Relaxed point defects in Cu2HgSiTe2S2 (C2)

Each is one defect in a periodic cell, named by the atoms that it adds and removes. Nearby atoms may have rearranged, and its site needn't be the most stable one. Unless it was free, the lattice is the bulk crystal's, which may come from another functional.

Si in place of one S atom (Cu12Hg6S11Si7Te12, charge -1, atomic moments summing to 0.6 μB), loosely relaxed in r2SCAN:
48
Lattice="3.6 -8.7241 5.2199 3.6 8.7241 5.2199 -5.1102 0 10.4183" pbc="T T T"
Si 0.734 1.326 2.236
Cu 1.289 -2.911 3.642
Cu 1.414 2.961 3.705
Te -0.52 -1.254 4.481
Hg 3.56 -0.034 5.224
Hg 3.605 5.872 5.267
Hg 3.685 -6.094 5.512
Te 1.542 -4.109 5.91
Te 1.494 1.696 5.964
Cu -0.281 -0.047 6.764
S 4.103 -1.547 7.337
S -2.048 1.365 7.288
S 4.115 4.283 7.323
Si 2.299 -8.422 7.824
Si 2.294 -2.65 7.79
Si 2.319 3.185 7.839
S 0.518 -1.531 8.336
S 0.509 4.263 8.322
Cu -1.3 2.912 8.822
Cu -1.263 -2.911 8.854
Cu 4.917 -0.02 8.856
Te 3.11 -4.161 9.676
Te -3.006 -1.173 9.692
Te 3.178 1.709 9.702
Hg 0.987 -5.884 10.349
Hg 1.103 -0.008 10.409
Hg 1.028 5.79 10.448
Te -1.051 -4.135 11.131
Te -0.974 1.724 11.107
Te 5.061 -1.226 11.159
Cu 3.339 -2.961 11.98
Cu -2.637 -0.036 12.006
Cu 3.388 2.912 11.996
S 1.565 -1.564 12.499
S 1.596 4.267 12.541
Si -0.267 -8.43 13.001
Si -0.205 -2.678 13.034
Si -0.214 3.198 13.025
S -1.995 -1.586 13.541
S 4.018 1.321 13.525
S -1.975 4.339 13.532
Cu 2.268 -0.058 14.065
Te 0.518 -4.156 14.898
Te 0.54 1.688 14.911
Te 2.521 -1.239 16.367
Cu 0.745 -2.941 17.188
Cu 0.775 2.902 17.202
S 1.554 1.376 18.71

Si in place of one Te atom (Cu12Hg6S12Si7Te11, charge -2), relaxed in r2SCAN:
48
Lattice="3.6 -8.7241 5.2199 3.6 8.7241 5.2199 -5.1102 0 10.4183" pbc="T T T"
S 0.534 1.387 2.121
Cu 1.095 3.081 3.624
Cu 1.276 -2.92 3.66
Te -0.482 -1.202 4.465
Hg 3.558 -5.818 5.242
Hg 3.549 5.775 5.2
Hg 3.566 -0.021 5.311
Te 1.475 1.723 5.898
Te 1.531 -4.092 5.98
Cu -0.259 -0.014 6.789
S 4.126 -1.561 7.332
S -2.057 1.373 7.303
S 4.103 4.254 7.344
Si 2.302 -8.427 7.779
Si 2.293 3.158 7.821
Si 2.4 -2.752 8.016
S 0.531 -1.573 8.296
S 0.501 4.278 8.293
Cu -1.267 2.886 8.85
Cu -1.233 -2.943 8.865
Cu 4.903 -0.062 8.894
Si 3.339 -4.027 9.696
Te -3.031 -1.245 9.703
Te 3.127 1.672 9.707
Hg 1.454 -5.469 10.311
Hg 1.026 -0.093 10.372
Hg 1.058 5.762 10.409
Te -1.026 1.674 11.149
Te -1.062 -4.157 11.17
Te 5.063 -1.281 11.187
Cu 3.244 -3.074 11.78
Cu -2.817 -0.019 11.997
Cu 3.412 2.88 12.002
S 1.552 -1.581 12.535
S 1.608 4.244 12.538
Si -0.212 -8.448 13.039
Si -0.271 -2.645 13.014
Si -0.207 3.173 13.032
S 4.12 1.348 13.547
S -2.02 4.238 13.513
S -2.043 -1.528 13.563
Cu 2.359 -0.046 14.069
Te 0.565 -4.127 14.909
Te 0.579 1.665 14.914
Te 2.563 -1.239 16.382
Cu 0.786 -2.94 17.217
Cu 0.78 2.87 17.22
S 1.562 1.339 18.765

Si in place of one Te atom (Cu12Hg6S12Si7Te11, charge -1, atomic moments summing to 0.6 μB), relaxed in r2SCAN:
48
Lattice="3.6 -8.7241 5.2199 3.6 8.7241 5.2199 -5.1102 0 10.4183" pbc="T T T"
S 0.508 1.405 2.144
Cu 1.289 -2.926 3.657
Cu 1.179 3.023 3.715
Te -0.472 -1.215 4.471
Hg 3.571 -5.831 5.2
Hg 3.59 5.793 5.216
Hg 3.586 -0.014 5.261
Te 1.472 1.689 5.939
Te 1.528 -4.119 5.976
Cu -0.274 -0.045 6.802
S 4.124 -1.547 7.316
S -2.055 1.367 7.275
S 4.108 4.258 7.334
Si 2.284 -8.422 7.822
Si 2.306 3.164 7.82
Si 2.402 -2.742 7.97
S 0.531 -1.606 8.314
S 0.499 4.253 8.304
Cu -1.287 2.873 8.831
Cu -1.254 -2.958 8.882
Cu 4.89 -0.044 8.877
Si 3.341 -4.027 9.7
Te -3.023 -1.227 9.703
Te 3.121 1.678 9.703
Hg 1.417 -5.415 10.342
Hg 1.011 -0.058 10.359
Hg 1.047 5.786 10.415
Te -1.049 1.684 11.139
Te -1.078 -4.175 11.181
Te 5.091 -1.249 11.165
Cu 3.329 -3.049 11.836
Cu -2.839 0.007 12
Cu 3.389 2.876 12.005
S 1.564 -1.601 12.488
S 1.588 4.253 12.53
Si -0.209 -8.45 13.027
Si -0.268 -2.646 13.006
Si -0.216 3.167 13.023
S -2.045 -1.526 13.542
S -2.019 4.253 13.532
S 4.105 1.37 13.574
Cu 2.359 -0.068 14.037
Te 0.567 -4.122 14.903
Te 0.588 1.661 14.898
Te 2.552 -1.236 16.379
Cu 0.776 -2.937 17.223
Cu 0.765 2.845 17.226
S 1.562 1.328 18.761

Si in place of one Cu atom (Cu11Hg6S12Si7Te12, charge +3), relaxed in r2SCAN:
48
Lattice="3.6 -8.7241 5.2199 3.6 8.7241 5.2199 -5.1102 0 10.4183" pbc="T T T"
S 0.67 1.271 2.075
Cu 1.266 -2.846 3.604
Cu 1.353 2.829 3.62
Te -0.468 -1.229 4.546
Hg 3.458 5.643 5.351
Hg 3.679 0.219 5.578
Te 1.47 -4.122 5.902
Te 1.427 1.713 5.976
Cu -0.272 -0.016 6.844
S -2.037 1.383 7.32
S 4.114 -1.567 7.352
S 4.12 4.221 7.379
Si 2.326 -8.581 7.831
Si 2.309 -2.675 7.805
Si 2.267 3.178 7.857
S 0.482 -1.608 8.299
S 0.474 4.283 8.355
Cu -1.36 2.957 8.799
Cu -1.205 -3.045 8.893
Cu 4.836 -0.014 8.874
Te 3.164 -4.183 9.651
Te -3.082 -1.305 9.687
Te 3.1 1.707 9.741
Hg 1.204 -0.178 10.316
Hg 1.06 -5.811 10.415
Hg 1.035 5.797 10.411
Te 5.092 -1.254 11.128
Te -0.964 1.689 11.11
Te -1.069 -4.188 11.183
Si -2.736 0.005 11.884
Cu 3.339 -2.986 11.958
Cu 3.335 2.895 12.028
S 1.622 -1.514 12.501
S 1.53 4.245 12.54
Si -0.177 -2.601 12.928
Si -0.241 -8.384 13.022
Si -0.236 3.183 13.15
S -2.077 -1.422 13.446
S 4.215 1.367 13.515
S -2.037 4.27 13.564
Cu 2.48 -0.049 14.074
Te 0.587 -3.99 14.92
Te 0.669 1.63 14.92
Hg -1.57 -5.64 15.362
Te 2.572 -1.227 16.431
Cu 0.753 2.825 17.231
Cu 0.794 -2.911 17.276
S 1.53 1.335 18.785

Si in place of one Cu atom (Cu11Hg6S12Si7Te12, charge +2, atomic moments summing to 0.6 μB), loosely relaxed in r2SCAN:
48
Lattice="3.6 -8.7241 5.2199 3.6 8.7241 5.2199 -5.1102 0 10.4183" pbc="T T T"
S 0.426 1.548 2.019
Cu 1.319 -2.884 3.614
Cu 1.286 2.899 3.643
Te -0.413 -1.17 4.448
Hg 3.566 5.744 5.316
Hg 3.639 0.075 5.395
Te 1.439 -4.102 5.931
Te 1.468 1.693 5.942
Cu -0.264 -0.035 6.786
S 4.123 -1.571 7.335
S -2.027 1.362 7.293
S 4.139 4.236 7.36
Si 2.299 -8.438 7.805
Si 2.314 -2.656 7.816
Si 2.316 3.159 7.828
S 0.491 -1.579 8.301
S 0.528 4.248 8.361
Cu -1.254 2.866 8.814
Cu -1.197 -3.047 8.856
Cu 4.849 -0.029 8.875
Te 3.15 -4.114 9.709
Te -3.006 -1.256 9.684
Te 3.098 1.671 9.725
Hg 1.053 -5.823 10.388
Hg 1.13 -0.161 10.397
Hg 1.08 5.85 10.383
Te -1.045 -4.172 11.19
Te 5.122 -1.22 11.151
Te -1.055 1.625 11.166
Cu 3.415 -2.968 12.022
Si -2.906 -0.003 12.039
Cu 3.312 2.887 12.001
S 1.65 -1.567 12.532
S 1.51 4.241 12.512
Si -0.235 -8.407 13.015
Si -0.115 -2.692 13.013
Si -0.264 3.176 13.119
S 4.11 1.366 13.53
S -1.918 -1.601 13.584
S -2.048 4.279 13.577
Cu 2.38 -0.05 14.088
Te 0.658 -4.131 14.94
Te 0.613 1.658 14.926
Hg -1.614 -5.617 15.366
Te 2.566 -1.234 16.409
Cu 0.799 -2.934 17.243
Cu 0.775 2.849 17.227
S 1.537 1.33 18.765

Si in place of one Hg atom (Cu12Hg5S12Si7Te12, charge +2), loosely relaxed in r2SCAN:
48
Lattice="3.6 -8.7241 5.2199 3.6 8.7241 5.2199 -5.1102 0 10.4183" pbc="T T T"
S 0.494 1.501 1.853
Cu 1.322 2.903 3.527
Cu 1.283 -2.934 3.645
Te -0.436 -1.154 4.426
Si 3.6 -5.947 5.22
Te 1.677 -4.292 5.83
Te 1.477 1.712 5.883
Cu -0.229 -0.018 6.768
S 4.173 -1.515 7.311
S -1.999 1.365 7.346
S 4.073 4.278 7.325
Si 2.261 -8.451 7.725
Si 2.411 -2.649 7.807
Si 2.265 3.189 7.797
S 0.558 -1.627 8.218
S 0.471 4.272 8.358
Cu -1.198 -2.982 8.856
Cu 4.897 0.038 8.899
Cu -1.282 2.875 8.933
Te 3.159 -4.161 9.682
Te -2.959 -1.263 9.729
Te 3.074 1.667 9.659
Hg 1.053 -5.851 10.423
Hg 1.05 -0.112 10.428
Hg 1.051 5.85 10.427
Te 5.06 -1.267 11.13
Te -1.058 -4.169 11.175
Te -0.976 1.661 11.201
Cu 3.373 2.874 11.93
Cu 3.298 -2.987 12.008
Cu -2.796 0.028 11.966
S 1.627 4.278 12.505
S 1.541 -1.631 12.642
Si -0.31 -2.655 13.045
Si -0.158 -8.451 13.13
Si -0.165 3.188 13.058
S 4.1 1.36 13.512
S -1.974 4.275 13.531
S -2.068 -1.522 13.552
Cu 2.321 -0.014 14.087
Te 0.417 -4.289 15.032
Te 0.62 1.714 14.974
Hg -1.505 0.047 15.637
Hg -1.504 5.807 15.633
Te 2.541 -1.153 16.428
Cu 0.817 -2.933 17.212
Cu 0.771 2.902 17.331
S 1.606 1.501 19.005

Si in place of one Hg atom (Cu12Hg5S12Si7Te12, charge +1, atomic moments summing to 0.7 μB), relaxed in r2SCAN:
48
Lattice="3.6 -8.7241 5.2199 3.6 8.7241 5.2199 -5.1102 0 10.4183" pbc="T T T"
S 0.499 1.395 2.063
Cu 1.312 2.901 3.591
Cu 1.325 -2.965 3.651
Te -0.433 -1.229 4.485
Te 1.688 -4.263 5.872
Te 1.482 1.703 5.923
Cu -0.247 -0.022 6.781
S 4.151 -1.529 7.312
S -2.025 1.363 7.316
S 4.095 4.275 7.315
Si 2.298 -8.478 7.824
Si 2.38 -2.653 7.808
Si 2.291 3.189 7.815
S 0.549 -1.6 8.26
S 0.486 4.276 8.33
Cu -1.233 -2.943 8.857
Cu 4.901 0.005 8.865
Cu -1.3 2.905 8.875
Te 3.162 -4.133 9.7
Te -2.998 -1.222 9.705
Te 3.124 1.688 9.691
Hg 1.051 -5.822 10.426
Hg 1.043 -0.047 10.414
Hg 1.047 5.803 10.439
Te -1.057 -4.136 11.161
Te 5.096 -1.226 11.154
Te -1.039 1.683 11.161
Cu 3.328 -2.937 12.004
Cu -2.815 -0.001 11.999
Cu 3.398 2.894 11.987
S 1.611 4.268 12.531
S 1.554 -1.571 12.574
Si -0.27 -2.628 13.032
Si -0.196 3.179 13.036
Si -0.207 -8.456 13.053
S -2.051 -1.527 13.546
S -1.999 4.269 13.534
S 4.121 1.352 13.552
Cu 2.333 -0.018 14.078
Te 0.609 1.706 14.935
Te 0.444 -4.201 14.955
Si -1.451 -5.994 15.645
Hg -1.508 0.031 15.636
Hg -1.508 5.82 15.628
Te 2.529 -1.21 16.388
Cu 0.779 -2.958 17.207
Cu 0.781 2.9 17.271
S 1.582 1.424 18.834

Hg in place of one Cu atom (Cu23Hg13S24Si12Te24, charge +1), loosely relaxed in r2SCAN:
96
Lattice="-12.3101 5.816 -0.0215 1.0449 8.7241 10.429 -1.0449 8.7241 -10.429" pbc="T T T"
Hg -11.024 14.504 -8.968
Cu -4.896 11.593 -8.848
S -6.667 12.974 -8.317
S -12.989 16.077 -8.311
Si -2.367 9 -7.804
Si -8.439 11.843 -7.812
S -4.167 10.069 -7.301
S -10.217 12.873 -7.129
Cu -5.919 8.66 -6.791
Cu -12.089 11.558 -6.757
Te -1.5 7.508 -5.947
Te -7.635 10.379 -5.922
Hg -3.611 11.626 -5.216
Hg -9.712 14.607 -5.08
Te -5.692 7.47 -4.48
Te -11.862 10.384 -4.467
Te -5.698 13.327 -4.498
Te -11.868 16.226 -4.492
Cu -1.304 8.691 -3.631
Cu -7.439 11.619 -3.643
Cu -1.312 14.519 -3.627
Cu -7.438 17.409 -3.643
S -9.23 18.773 -3.152
S -3.081 4.271 -3.111
S -9.241 7.177 -3.147
S -3.076 10.078 -3.123
S -9.213 12.983 -3.09
S -3.082 15.905 -3.112
Si -4.871 8.985 -2.621
Si -11.03 11.903 -2.614
Si -4.876 14.804 -2.611
Si -11.041 17.709 -2.62
S -0.522 7.173 -2.1
S -6.655 10.103 -2.123
S -0.539 12.984 -2.112
S -6.679 15.89 -2.11
Cu -8.465 8.755 -1.688
Cu -2.31 5.8 -1.587
Cu -2.317 11.6 -1.587
Cu -8.453 14.518 -1.55
Te -4.036 7.522 -0.731
Te -10.202 10.417 -0.746
Te -4.049 13.319 -0.733
Te -10.212 16.226 -0.741
Hg -0.062 2.993 -0.15
Hg -6.044 5.711 -0.04
Hg -0.006 8.723 -0.007
Hg -6.146 11.639 -0.009
Hg -0.101 14.437 0.045
Hg -6.15 17.422 -0.021
Te -8.047 7.613 0.618
Te -2.126 4.6 0.728
Te -2.103 10.408 0.722
Te -8.254 13.301 0.731
Te -2.11 16.23 0.731
Te -8.248 19.109 0.724
Cu -3.855 8.71 1.578
Cu -10.011 11.602 1.571
Cu -3.858 14.509 1.574
Cu -10.011 17.41 1.567
S -5.617 10.107 2.109
S -11.789 12.986 2.067
S -5.637 15.889 2.087
S -11.785 18.786 2.105
Si -1.281 6.09 2.595
Si -7.411 9.023 2.628
Si -1.287 11.881 2.614
Si -7.433 14.799 2.598
S -3.076 7.186 3.102
S -9.23 10.088 3.106
S -3.075 12.994 3.106
S -9.242 15.884 3.092
Cu -4.834 5.786 3.622
Cu -4.853 11.624 3.645
Cu -11.025 14.508 3.601
Cu -11.03 8.768 3.682
Te -0.492 4.627 4.502
Te -6.591 7.494 4.473
Te -0.459 10.402 4.488
Te -6.611 13.318 4.48
Hg -2.552 8.708 5.206
Hg -8.701 11.635 5.214
Hg -2.545 14.521 5.194
Hg -8.734 17.446 5.153
Te -4.648 10.398 5.933
Te -10.828 13.303 5.891
Cu -0.284 11.602 6.798
Cu -6.419 14.506 6.785
Si -10.002 14.812 7.742
Si -3.822 11.882 7.806
S 0.505 10.059 8.307
S -5.634 12.969 8.301
Cu -7.338 11.515 8.814
Cu -1.281 8.696 8.851
Te -9.249 13.139 9.484
Te -3.013 10.409 9.7
